Relaxed structures from a DFT study of WF6 adsorbed on bare Al(111)

They can include metastable forms and reference structures, such as a clean host or a free molecule. Learned potentials proposed many of the starting structures, and made any amorphous part.

The free adsorbate (6 F and 1 W atoms), relaxed in r2SCAN+rVV10:
7
pbc="F F F"
W 0 0 0
F -0.529 -0.129 1.756
F 0.53 0.129 -1.755
F 0.355 -1.803 -0.026
F 1.724 0.332 0.545
F -1.724 -0.332 -0.544
F -0.356 1.803 0.024

A slab (64 Al, 6 F and 1 W atoms), relaxed in r2SCAN+rVV10 with the first 32 atoms held:
71
Lattice="11.281 0 0 -5.6405 9.7697 0 0 0 28" pbc="T T F"
Al 0 1.628 5
Al 2.82 1.628 5
Al 5.641 1.628 5
Al 8.461 1.628 5
Al -1.41 4.071 5
Al 1.41 4.071 5
Al 4.23 4.071 5
Al 7.051 4.071 5
Al -2.82 6.513 5
Al 0 6.513 5
Al 2.82 6.513 5
Al 5.641 6.513 5
Al -4.23 8.956 5
Al -1.41 8.956 5
Al 1.41 8.956 5
Al 4.23 8.956 5
Al 1.41 0.814 7.303
Al 4.23 0.814 7.303
Al 7.051 0.814 7.303
Al 9.871 0.814 7.303
Al 0 3.257 7.303
Al 2.82 3.257 7.303
Al 5.641 3.257 7.303
Al 8.461 3.257 7.303
Al -1.41 5.699 7.303
Al 1.41 5.699 7.303
Al 4.23 5.699 7.303
Al 7.051 5.699 7.303
Al -2.82 8.141 7.303
Al 0 8.141 7.303
Al 2.82 8.141 7.303
Al 5.641 8.141 7.303
Al 2.806 0.009 9.604
Al 1.407 2.428 9.588
Al 9.854 2.436 9.596
Al 4.209 2.454 9.598
Al 7.033 2.466 9.6
Al -2.833 4.926 9.616
Al 0.003 4.894 9.562
Al 2.818 4.918 9.616
Al 5.626 4.905 9.626
Al -1.444 7.325 9.639
Al 4.21 7.314 9.636
Al 7.048 7.325 9.646
Al 0 9.751 9.618
Al 2.797 9.765 9.605
Al 5.63 9.76 9.605
Al 1.435 7.336 9.703
Al 1.385 4.024 11.831
Al -0.023 6.504 11.836
Al -0.018 1.611 11.909
Al 2.795 1.637 11.936
Al 5.608 1.694 11.882
Al 8.446 1.667 11.894
Al -1.408 4.046 11.854
Al 4.194 4.096 11.942
Al 7.045 4.115 11.919
Al 4.198 8.941 11.907
Al -4.254 8.959 11.94
Al -1.454 9.004 11.884
Al 5.612 6.521 11.988
Al 1.399 9.06 12.032
Al -2.821 6.531 12.223
Al 2.776 6.495 12.237
F 1.117 8.893 13.805
F 1.998 6.493 13.863
F -2.143 6.62 13.879
W -0.047 7.261 14.425
F -0.291 5.565 15.089
F -1.222 8.539 15.072
F 1.129 7.601 15.835

A slab (64 Al, 6 F and 1 W atoms), relaxed in r2SCAN+rVV10 with the first 32 atoms held:
71
Lattice="11.281 0 0 -5.6405 9.7697 0 0 0 28" pbc="T T F"
Al 0 1.628 5
Al 2.82 1.628 5
Al 5.641 1.628 5
Al 8.461 1.628 5
Al -1.41 4.071 5
Al 1.41 4.071 5
Al 4.23 4.071 5
Al 7.051 4.071 5
Al -2.82 6.513 5
Al 0 6.513 5
Al 2.82 6.513 5
Al 5.641 6.513 5
Al -4.23 8.956 5
Al -1.41 8.956 5
Al 1.41 8.956 5
Al 4.23 8.956 5
Al 1.41 0.814 7.303
Al 4.23 0.814 7.303
Al 7.051 0.814 7.303
Al 9.871 0.814 7.303
Al 0 3.257 7.303
Al 2.82 3.257 7.303
Al 5.641 3.257 7.303
Al 8.461 3.257 7.303
Al -1.41 5.699 7.303
Al 1.41 5.699 7.303
Al 4.23 5.699 7.303
Al 7.051 5.699 7.303
Al -2.82 8.141 7.303
Al 0 8.141 7.303
Al 2.82 8.141 7.303
Al 5.641 8.141 7.303
Al -0.001 0.009 9.584
Al 8.451 0.009 9.585
Al 1.415 2.444 9.583
Al 7.031 2.447 9.58
Al -1.41 2.478 9.631
Al 4.211 2.46 9.589
Al -2.803 4.895 9.621
Al -0.022 4.885 9.636
Al 2.809 4.918 9.62
Al 5.621 4.899 9.594
Al 1.434 7.309 9.641
Al 4.211 7.315 9.604
Al 7.031 7.342 9.595
Al -1.413 7.362 9.628
Al -0.034 9.744 9.631
Al -2.813 9.764 9.617
Al 0.016 1.62 11.877
Al 2.832 1.637 11.895
Al 8.436 1.635 11.874
Al 5.627 1.666 11.863
Al 1.425 4.053 11.886
Al 4.203 4.107 11.924
Al 7.014 4.079 11.869
Al -2.866 6.55 11.874
Al -0.001 6.525 11.867
Al 5.618 6.534 11.902
Al -4.23 8.963 11.918
Al 1.43 8.978 11.887
Al 4.245 8.979 11.85
Al -1.429 4.066 12.196
Al -1.42 8.968 12.208
Al 2.802 6.548 12.25
F -1.467 4.038 13.874
F -0.991 8.916 13.899
F 2.7 6.908 13.982
W 0.521 7.185 14.274
F 0.981 5.514 14.932
F 1.294 8.773 14.905
F -1.097 6.814 15.092

A slab (64 Al, 6 F and 1 W atoms, net moment 1 μB), relaxed in r2SCAN+rVV10 with the first 32 atoms held:
71
Lattice="11.281 0 0 -5.6405 9.7697 0 0 0 28" pbc="T T F"
Al 0 1.628 5
Al 2.82 1.628 5
Al 5.641 1.628 5
Al 8.461 1.628 5
Al -1.41 4.071 5
Al 1.41 4.071 5
Al 4.23 4.071 5
Al 7.051 4.071 5
Al -2.82 6.513 5
Al 0 6.513 5
Al 2.82 6.513 5
Al 5.641 6.513 5
Al -4.23 8.956 5
Al -1.41 8.956 5
Al 1.41 8.956 5
Al 4.23 8.956 5
Al 1.41 0.814 7.303
Al 4.23 0.814 7.303
Al 7.051 0.814 7.303
Al 9.871 0.814 7.303
Al 0 3.257 7.303
Al 2.82 3.257 7.303
Al 5.641 3.257 7.303
Al 8.461 3.257 7.303
Al -1.41 5.699 7.303
Al 1.41 5.699 7.303
Al 4.23 5.699 7.303
Al 7.051 5.699 7.303
Al -2.82 8.141 7.303
Al 0 8.141 7.303
Al 2.82 8.141 7.303
Al 5.641 8.141 7.303
Al 2.798 0.012 9.599
Al 1.405 2.431 9.588
Al 9.856 2.437 9.596
Al 4.211 2.457 9.603
Al 7.035 2.466 9.6
Al -2.831 4.926 9.618
Al 0.003 4.898 9.569
Al 2.819 4.922 9.616
Al 5.63 4.905 9.628
Al -1.444 7.32 9.647
Al 4.212 7.313 9.635
Al 0.002 9.755 9.612
Al 2.797 9.764 9.609
Al 5.625 9.76 9.604
Al 1.431 7.339 9.709
Al 7.048 7.325 9.651
Al 1.384 4.026 11.829
Al -1.476 9.022 11.849
Al -0.021 1.609 11.904
Al 2.788 1.646 11.935
Al 5.609 1.69 11.892
Al 8.442 1.656 11.899
Al -1.407 4.045 11.854
Al 4.203 4.09 11.939
Al 7.051 4.111 11.921
Al -0.022 6.51 11.866
Al 4.196 8.937 11.907
Al -4.258 8.956 11.947
Al 5.628 6.518 11.991
Al 1.392 9.051 12.054
Al 2.795 6.486 12.216
Al -2.814 6.534 12.261
F 1.114 8.847 13.822
F 2.063 6.442 13.872
F -2.075 6.568 13.878
W 0.084 7.149 14.543
F -0.229 5.448 15.172
F -1.123 8.338 15.27
F 1.33 7.545 15.885

A slab (64 Al, 6 F and 1 W atoms, net moment 0.7 μB), relaxed in rev-vdW-DF2 with the first 32 atoms held:
71
Lattice="11.4311 0 0 -5.7155 9.8996 0 0 0 28.3724" pbc="T T F"
Al 0 1.65 5.066
Al 2.857 1.65 5.066
Al 5.716 1.65 5.066
Al 8.573 1.65 5.066
Al -1.429 4.125 5.066
Al 1.429 4.125 5.066
Al 4.286 4.125 5.066
Al 7.145 4.125 5.066
Al -2.857 6.6 5.066
Al 0 6.6 5.066
Al 2.857 6.6 5.066
Al 5.716 6.6 5.066
Al -4.286 9.075 5.066
Al -1.429 9.075 5.066
Al 1.429 9.075 5.066
Al 4.286 9.075 5.066
Al 1.429 0.825 7.4
Al 4.286 0.825 7.4
Al 7.145 0.825 7.4
Al 10.002 0.825 7.4
Al 0 3.3 7.4
Al 2.858 3.3 7.4
Al 5.716 3.3 7.4
Al 8.573 3.3 7.4
Al -1.429 5.775 7.4
Al 1.429 5.775 7.4
Al 4.286 5.775 7.4
Al 7.145 5.775 7.4
Al -2.857 8.249 7.4
Al 0 8.249 7.4
Al 2.858 8.249 7.4
Al 5.716 8.249 7.4
Al 2.859 0.001 9.727
Al 1.438 2.448 9.714
Al 4.283 2.483 9.724
Al 7.137 2.494 9.735
Al 9.993 2.46 9.731
Al -2.863 4.987 9.742
Al 0.016 4.951 9.694
Al 2.868 4.982 9.733
Al 0.019 9.87 9.739
Al 2.846 9.888 9.736
Al 5.714 9.881 9.732
Al 5.716 4.969 9.761
Al -4.278 7.418 9.763
Al -1.453 7.405 9.778
Al 1.471 7.425 9.848
Al 4.278 7.405 9.756
Al -1.401 4.099 12.023
Al 1.423 4.072 11.985
Al 0.005 6.592 12.029
Al -1.453 9.123 12.027
Al 0 1.611 12.078
Al 2.851 1.652 12.092
Al 5.71 1.712 12.056
Al 8.585 1.681 12.08
Al 4.27 4.144 12.097
Al 7.175 4.164 12.095
Al 5.72 6.597 12.149
Al 4.266 9.03 12.075
Al -4.287 9.05 12.099
Al 1.447 9.181 12.214
Al -2.819 6.61 12.436
Al 2.835 6.565 12.433
F 1.137 8.998 13.998
F 2.06 6.525 14.077
F -2.095 6.682 14.09
W 0.025 7.311 14.676
F -0.229 5.598 15.344
F -1.168 8.595 15.315
F 1.243 7.674 16.062

A slab (64 Al, 6 F and 1 W atoms, net moment 1.1 μB), relaxed in vdW-DF2 with the first 32 atoms held:
71
Lattice="11.5698 0 0 -5.7849 10.0198 0 0 0 28.7168" pbc="T T F"
Al 0 1.67 5.128
Al 2.892 1.67 5.128
Al 5.785 1.67 5.128
Al 8.678 1.67 5.128
Al -1.446 4.175 5.128
Al 1.446 4.175 5.128
Al 4.338 4.175 5.128
Al 7.231 4.175 5.128
Al -2.892 6.68 5.128
Al 0 6.68 5.128
Al 2.892 6.68 5.128
Al 5.785 6.68 5.128
Al -4.338 9.185 5.128
Al -1.446 9.185 5.128
Al 1.446 9.185 5.128
Al 4.338 9.185 5.128
Al 1.446 0.835 7.49
Al 4.338 0.835 7.49
Al 7.231 0.835 7.49
Al 10.124 0.835 7.49
Al 0 3.34 7.49
Al 2.892 3.34 7.49
Al 5.785 3.34 7.49
Al 8.678 3.34 7.49
Al -1.446 5.845 7.49
Al 1.446 5.845 7.49
Al 4.338 5.845 7.49
Al 7.231 5.845 7.49
Al -2.892 8.349 7.49
Al 0 8.349 7.49
Al 2.892 8.349 7.49
Al 5.785 8.349 7.49
Al 1.454 2.491 9.841
Al 4.347 2.48 9.825
Al 2.861 5.042 9.84
Al 5.793 5.005 9.845
Al -4.306 7.513 9.818
Al -1.396 7.515 9.841
Al 4.261 7.478 9.849
Al 5.774 9.981 9.842
Al -1.411 2.506 9.858
Al 7.277 2.498 9.864
Al -2.846 5.081 9.865
Al 0.03 5.093 9.873
Al 2.871 9.947 9.89
Al -2.891 10.006 9.861
Al 0.055 9.951 9.862
Al 1.438 7.471 10.709
Al 2.909 1.613 12.23
Al 0.054 1.657 12.222
Al 5.813 1.669 12.198
Al 4.402 4.068 12.185
Al 1.461 4.186 12.19
Al 7.318 4.222 12.183
Al 5.886 6.637 12.163
Al -4.329 9.116 12.199
Al -1.492 9.099 12.221
Al 4.359 9.141 12.236
Al 8.804 1.781 12.285
Al -1.409 4.366 12.279
Al 1.568 9.467 12.696
Al 3.175 6.481 12.765
Al -0.07 6.745 13.005
Al -2.975 6.734 13.258
F 1.281 9.048 14.424
F 2.904 6.508 14.578
F -3.186 6.66 14.937
W 1.057 7.107 15.561
F 0.728 5.285 15.854
F -0.51 7.691 16.45
F 2.292 8.24 16.472

The free adsorbate (6 F and 1 W atoms), relaxed in rev-vdW-DF2:
7
pbc="F F F"
W 0 0 0
F -0.533 -0.13 1.769
F 0.534 0.13 -1.769
F 0.358 -1.817 -0.026
F 1.737 0.335 0.549
F -1.737 -0.335 -0.548
F -0.358 1.817 0.025

The free adsorbate (6 F and 1 W atoms), relaxed in vdW-DF2:
7
pbc="F F F"
W 0 0 0
F -0.541 -0.131 1.795
F 0.542 0.131 -1.795
F 0.363 -1.843 -0.027
F 1.762 0.34 0.557
F -1.762 -0.34 -0.556
F -0.364 1.843 0.026

A slab (64 Al, 6 F and 1 W atoms), relaxed in rev-vdW-DF2 with the first 32 atoms held:
71
Lattice="11.4311 0 0 -5.7155 9.8996 0 0 0 28.3724" pbc="T T F"
Al 0 1.65 5.066
Al 2.857 1.65 5.066
Al 5.716 1.65 5.066
Al 8.573 1.65 5.066
Al -1.429 4.125 5.066
Al 1.429 4.125 5.066
Al 4.286 4.125 5.066
Al 7.145 4.125 5.066
Al -2.857 6.6 5.066
Al 0 6.6 5.066
Al 2.857 6.6 5.066
Al 5.716 6.6 5.066
Al -4.286 9.075 5.066
Al -1.429 9.075 5.066
Al 1.429 9.075 5.066
Al 4.286 9.075 5.066
Al 1.429 0.825 7.4
Al 4.286 0.825 7.4
Al 7.145 0.825 7.4
Al 10.002 0.825 7.4
Al 0 3.3 7.4
Al 2.858 3.3 7.4
Al 5.716 3.3 7.4
Al 8.573 3.3 7.4
Al -1.429 5.775 7.4
Al 1.429 5.775 7.4
Al 4.286 5.775 7.4
Al 7.145 5.775 7.4
Al -2.857 8.249 7.4
Al 0 8.249 7.4
Al 2.858 8.249 7.4
Al 5.716 8.249 7.4
Al 0.002 0.012 9.706
Al 1.434 2.475 9.702
Al 4.276 2.479 9.697
Al 7.135 2.468 9.706
Al -2.837 4.956 9.735
Al 2.855 4.979 9.724
Al 5.703 4.96 9.716
Al 4.27 7.408 9.725
Al 7.134 7.439 9.724
Al -2.845 9.89 9.723
Al 2.849 9.898 9.721
Al -1.428 2.518 9.768
Al -0.013 4.946 9.76
Al 1.476 7.397 9.812
Al -1.425 7.454 9.754
Al -0.031 9.851 9.775
Al 0.027 1.631 12.04
Al 2.888 1.655 12.02
Al 5.722 1.693 12.005
Al 1.464 4.096 12.033
Al 7.142 4.129 12.024
Al 0.017 6.596 12.046
Al 4.321 9.089 12.014
Al 8.569 1.657 12.05
Al 4.279 4.158 12.062
Al -2.867 6.626 12.053
Al 5.707 6.621 12.053
Al -4.242 9.077 12.067
Al 1.463 9.102 12.104
Al -1.433 4.12 12.439
Al 2.855 6.613 12.448
Al -1.398 9.085 12.424
F -1.45 3.993 14.125
F 2.673 7.034 14.141
F -0.974 9.317 14.151
W 0.346 7.547 14.426
F -1.394 7.071 14.955
F 1.356 8.998 15.1
F 0.788 5.93 15.244

A slab (64 Al, 6 F and 1 W atoms), relaxed in vdW-DF2 with the first 32 atoms held:
71
Lattice="11.5698 0 0 -5.7849 10.0198 0 0 0 28.7168" pbc="T T F"
Al 0 1.67 5.128
Al 2.892 1.67 5.128
Al 5.785 1.67 5.128
Al 8.678 1.67 5.128
Al -1.446 4.175 5.128
Al 1.446 4.175 5.128
Al 4.338 4.175 5.128
Al 7.231 4.175 5.128
Al -2.892 6.68 5.128
Al 0 6.68 5.128
Al 2.892 6.68 5.128
Al 5.785 6.68 5.128
Al -4.338 9.185 5.128
Al -1.446 9.185 5.128
Al 1.446 9.185 5.128
Al 4.338 9.185 5.128
Al 1.446 0.835 7.49
Al 4.338 0.835 7.49
Al 7.231 0.835 7.49
Al 10.124 0.835 7.49
Al 0 3.34 7.49
Al 2.892 3.34 7.49
Al 5.785 3.34 7.49
Al 8.678 3.34 7.49
Al -1.446 5.845 7.49
Al 1.446 5.845 7.49
Al 4.338 5.845 7.49
Al 7.231 5.845 7.49
Al -2.892 8.349 7.49
Al 0 8.349 7.49
Al 2.892 8.349 7.49
Al 5.785 8.349 7.49
Al 1.463 2.507 9.84
Al 4.345 2.533 9.842
Al -0.029 5.004 9.844
Al 8.683 4.968 9.842
Al -4.339 7.523 9.826
Al 4.269 7.534 9.846
Al -5.766 10.015 9.818
Al -2.865 9.992 9.835
Al -0.088 9.979 9.826
Al 7.225 2.472 9.854
Al 10.124 2.491 9.866
Al 2.936 5.08 9.86
Al 5.811 5.082 9.914
Al -1.446 7.486 9.936
Al 2.81 9.959 9.87
Al 1.397 7.465 9.976
Al 0.046 1.633 12.188
Al 2.916 1.818 12.202
Al 7.526 3.941 12.242
Al 1.413 4.16 12.18
Al 4.511 9.138 12.192
Al -4.116 9.241 12.21
Al 8.676 1.42 12.251
Al 5.702 1.777 12.252
Al 4.511 4.356 12.279
Al 6.62 6.52 12.342
Al 0.999 9.276 12.252
Al -2.146 6.118 12.353
Al 1.495 6.737 12.952
Al -1.353 3.702 13.385
Al -1.583 9.503 13.395
Al 4.219 6.83 13.552
F -1.286 3.53 15.064
F -1.592 9.519 15.083
F 4.19 6.936 15.349
W 1.969 6.829 15.457
F 2.172 8.686 15.74
F 2.356 5.008 15.778
F 0.164 6.741 16.031
